Relaxed structures: YZn3N3

In YZn3N3, one N atom in 18 (6-fold site) was replaced by P or As. All runs used one cell of 42 atoms, in which the atoms and the lattice relaxed.

YZn3N3 (P63/mmc), relaxed in r2SCAN+D3(BJ)-ATM:
{"group": "P6_3/mmc", "cell": {"a": 3.391, "c": 17.165}, "sites": [["N", "2d", "1/3", "2/3", 0.75], ["N", "4f", "1/3", "2/3", 0.0804], ["Y", "2a", 0, 0, 0], ["Zn", "2c", "1/3", "2/3", 0.25], ["Zn", "4f", "1/3", "2/3", 0.6329]]}

P substituting for N (6-fold site) in YZn3N3 (P63/mmc), 1 in 18, relaxed in HSE06:
{"group": "P31m", "cell": {"a": 5.945, "c": 17.401}, "sites": [["N", "1a", 0, 0, 0.2517], ["N", "1a", 0, 0, 0.5772], ["N", "2b", "1/3", "2/3", 0.2522], ["N", "2b", "1/3", "2/3", 0.5766], ["N", "2b", "1/3", "2/3", 0.925], ["N", "3c", 0, 0.3322, 0.0833], ["N", "3c", 0, 0.3333, 0.4199], ["N", "3c", 0, 0.338, 0.746], ["P", "1a", 0, 0, 0.9036], ["Y", "3c", 0, 0.655, 0.0058], ["Y", "3c", 0, 0.666, 0.4993], ["Zn", "1a", 0, 0, 0.1352], ["Zn", "1a", 0, 0, 0.3685], ["Zn", "1a", 0, 0, 0.7566], ["Zn", "2b", "1/3", "2/3", 0.1373], ["Zn", "2b", "1/3", "2/3", 0.3686], ["Zn", "2b", "1/3", "2/3", 0.7411], ["Zn", "3c", 0, 0.329, 0.6304], ["Zn", "3c", 0, 0.3326, 0.2534], ["Zn", "3c", 0, 0.3805, 0.8637]]}

P substituting for N (6-fold site) in YZn3N3 (P63/mmc), 1 in 18, relaxed in PBEsol:
{"group": "P31m", "cell": {"a": 5.911, "c": 17.231}, "sites": [["N", "1a", 0, 0, 0.4221], ["N", "1a", 0, 0, 0.7484], ["N", "2b", "1/3", "2/3", 0.0754], ["N", "2b", "1/3", "2/3", 0.423], ["N", "2b", "1/3", "2/3", 0.7478], ["N", "3c", 0, 0.6626, 0.2539], ["N", "3c", 0, 0.6667, 0.5804], ["N", "3c", 0, 0.6681, 0.9163], ["P", "1a", 0, 0, 0.0975], ["Y", "3c", 0, 0.3338, 0.5007], ["Y", "3c", 0, 0.3439, 0.9942], ["Zn", "1a", 0, 0, 0.2438], ["Zn", "1a", 0, 0, 0.6313], ["Zn", "1a", 0, 0, 0.8651], ["Zn", "2b", "1/3", "2/3", 0.2584], ["Zn", "2b", "1/3", "2/3", 0.6311], ["Zn", "2b", "1/3", "2/3", 0.8632], ["Zn", "3c", 0, 0.6195, 0.1359], ["Zn", "3c", 0, 0.6673, 0.7467], ["Zn", "3c", 0, 0.6698, 0.3699]]}

P substituting for N (6-fold site) in YZn3N3 (P63/mmc), 1 in 18, relaxed in r2SCAN:
{"group": "P31m", "cell": {"a": 5.941, "c": 17.36}, "sites": [["N", "1a", 0, 0, 0.4219], ["N", "1a", 0, 0, 0.7483], ["N", "2b", "1/3", "2/3", 0.0758], ["N", "2b", "1/3", "2/3", 0.4228], ["N", "2b", "1/3", "2/3", 0.7478], ["N", "3c", 0, 0.6621, 0.254], ["N", "3c", 0, 0.6667, 0.5807], ["N", "3c", 0, 0.668, 0.9161], ["P", "1a", 0, 0, 0.0975], ["Y", "3c", 0, 0.3339, 0.5007], ["Y", "3c", 0, 0.3445, 0.9942], ["Zn", "1a", 0, 0, 0.2439], ["Zn", "1a", 0, 0, 0.6318], ["Zn", "1a", 0, 0, 0.8646], ["Zn", "2b", "1/3", "2/3", 0.2585], ["Zn", "2b", "1/3", "2/3", 0.6316], ["Zn", "2b", "1/3", "2/3", 0.8625], ["Zn", "3c", 0, 0.6205, 0.1364], ["Zn", "3c", 0, 0.6674, 0.7467], ["Zn", "3c", 0, 0.6704, 0.3694]]}

As substituting for N (6-fold site) in YZn3N3 (P63/mmc), 1 in 18, relaxed in HSE06:
{"group": "P31m", "cell": {"a": 5.955, "c": 17.446}, "sites": [["As", "1a", 0, 0, 0.0979], ["N", "1a", 0, 0, 0.4231], ["N", "1a", 0, 0, 0.7478], ["N", "2b", "1/3", "2/3", 0.0741], ["N", "2b", "1/3", "2/3", 0.4241], ["N", "2b", "1/3", "2/3", 0.7472], ["N", "3c", 0, 0.6609, 0.2549], ["N", "3c", 0, 0.6667, 0.5801], ["N", "3c", 0, 0.668, 0.9156], ["Y", "3c", 0, 0.3339, 0.501], ["Y", "3c", 0, 0.3468, 0.9928], ["Zn", "1a", 0, 0, 0.2453], ["Zn", "1a", 0, 0, 0.6314], ["Zn", "1a", 0, 0, 0.8641], ["Zn", "2b", "1/3", "2/3", 0.2604], ["Zn", "2b", "1/3", "2/3", 0.6312], ["Zn", "2b", "1/3", "2/3", 0.8616], ["Zn", "3c", 0, 0.6087, 0.1371], ["Zn", "3c", 0, 0.6675, 0.7461], ["Zn", "3c", 0, 0.6702, 0.3703]]}

As substituting for N (6-fold site) in YZn3N3 (P63/mmc), 1 in 18, relaxed in PBEsol:
{"group": "P31m", "cell": {"a": 5.92, "c": 17.278}, "sites": [["As", "1a", 0, 0, 0.901], ["N", "1a", 0, 0, 0.2521], ["N", "1a", 0, 0, 0.5777], ["N", "2b", "1/3", "2/3", 0.2528], ["N", "2b", "1/3", "2/3", 0.5762], ["N", "2b", "1/3", "2/3", 0.9256], ["N", "3c", 0, 0.3317, 0.0848], ["N", "3c", 0, 0.3333, 0.4196], ["N", "3c", 0, 0.3382, 0.7452], ["Y", "3c", 0, 0.6544, 0.0073], ["Y", "3c", 0, 0.6663, 0.499], ["Zn", "1a", 0, 0, 0.1356], ["Zn", "1a", 0, 0, 0.3689], ["Zn", "1a", 0, 0, 0.7538], ["Zn", "2b", "1/3", "2/3", 0.1379], ["Zn", "2b", "1/3", "2/3", 0.3691], ["Zn", "2b", "1/3", "2/3", 0.7402], ["Zn", "3c", 0, 0.3312, 0.6294], ["Zn", "3c", 0, 0.3325, 0.2539], ["Zn", "3c", 0, 0.3925, 0.8632]]}

As substituting for N (6-fold site) in YZn3N3 (P63/mmc), 1 in 18, relaxed in r2SCAN:
{"group": "P31m", "cell": {"a": 5.95, "c": 17.404}, "sites": [["As", "1a", 0, 0, 0.9012], ["N", "1a", 0, 0, 0.2521], ["N", "1a", 0, 0, 0.5778], ["N", "2b", "1/3", "2/3", 0.2528], ["N", "2b", "1/3", "2/3", 0.5765], ["N", "2b", "1/3", "2/3", 0.9251], ["N", "3c", 0, 0.3318, 0.085], ["N", "3c", 0, 0.3333, 0.4193], ["N", "3c", 0, 0.3389, 0.7451], ["Y", "3c", 0, 0.6537, 0.0072], ["Y", "3c", 0, 0.6662, 0.4991], ["Zn", "1a", 0, 0, 0.1361], ["Zn", "1a", 0, 0, 0.3684], ["Zn", "1a", 0, 0, 0.7541], ["Zn", "2b", "1/3", "2/3", 0.1385], ["Zn", "2b", "1/3", "2/3", 0.3686], ["Zn", "2b", "1/3", "2/3", 0.7401], ["Zn", "3c", 0, 0.3304, 0.63], ["Zn", "3c", 0, 0.3325, 0.2539], ["Zn", "3c", 0, 0.3909, 0.8628]]}

As substituting for N (6-fold site) in YZn3N3 (P63/mmc), 1 in 18, relaxed in r2SCAN+D3(BJ)-ATM:
{"group": "P31m", "cell": {"a": 5.934, "c": 17.351}, "sites": [["As", "1a", 0, 0, 0.9011], ["N", "1a", 0, 0, 0.2522], ["N", "1a", 0, 0, 0.5779], ["N", "2b", "1/3", "2/3", 0.2528], ["N", "2b", "1/3", "2/3", 0.5767], ["N", "2b", "1/3", "2/3", 0.9251], ["N", "3c", 0, 0.3318, 0.0852], ["N", "3c", 0, 0.3333, 0.4192], ["N", "3c", 0, 0.3388, 0.7452], ["Y", "3c", 0, 0.654, 0.0072], ["Y", "3c", 0, 0.6662, 0.499], ["Zn", "1a", 0, 0, 0.1361], ["Zn", "1a", 0, 0, 0.3684], ["Zn", "1a", 0, 0, 0.754], ["Zn", "2b", "1/3", "2/3", 0.1384], ["Zn", "2b", "1/3", "2/3", 0.3686], ["Zn", "2b", "1/3", "2/3", 0.74], ["Zn", "3c", 0, 0.3304, 0.6299], ["Zn", "3c", 0, 0.3325, 0.2539], ["Zn", "3c", 0, 0.3913, 0.8627]]}
